Relaxed surfaces of ScTiLa2Ge2 (Immm)

Miller indices refer to the conventional cell with roughly a = 4.4 Å, b = 4.2 Å, c = 16.0 Å. A slab's termination, or an adsorbate's site, needn't be the most stable one. Unless it was free, the lattice is the bulk crystal's, which may come from another functional.

A (001) slab (4 Ge, 4 La, 2 Sc and 2 Ti atoms, net moment 5.9 μB), relaxed in r2SCAN:
12
Lattice="4.2591 0 0 0 4.335 0 0 0 29.4644" pbc="T T F"
La 0 0 7.901
Ge 2.13 2.168 8.743
Ti 0 2.168 10.631
Sc 2.13 0 10.665
Ge 2.13 2.168 12.543
La 0 0 13.517
La 2.13 2.168 15.948
Ge 0 0 16.921
Ti 2.13 0 18.834
Sc 0 2.168 18.799
Ge 0 0 20.721
La 2.13 2.168 21.563

A (001) slab (2 Ge, 2 La, 1 Sc and 1 Ti atoms, net moment 2.5 μB), relaxed in RPBE:
6
Lattice="4.2943 0 0 0 4.3773 0 0 0 21.3509" pbc="T T F"
La 0 0 7.894
Ge 2.147 2.189 8.747
Sc 2.147 0 10.675
Ti 0 2.189 10.675
Ge 2.147 2.189 12.604
La 0 0 13.457

A (001) slab with N added as an adsorbate (4 Ge, 4 La, 1 N, 2 Sc and 2 Ti atoms, net moment 3.8 μB), relaxed in RPBE with the first 8 atoms held:
13
Lattice="4.2943 4.3773 0 -4.2943 4.3773 0 0 0 21.3509" pbc="T T F"
La 0 0 6.644
La 0 4.377 6.644
Ge -2.147 2.189 7.497
Ge 2.147 2.189 7.497
Ti 0 2.189 9.425
Sc -2.147 4.377 9.425
Sc 2.147 4.377 9.425
Ti 0 6.566 9.425
Ge 2.147 2.244 11.19
Ge -2.144 2.212 11.354
La -4.096 4.566 12.399
La -0.191 4.564 12.396
N -2.142 5.623 12.914
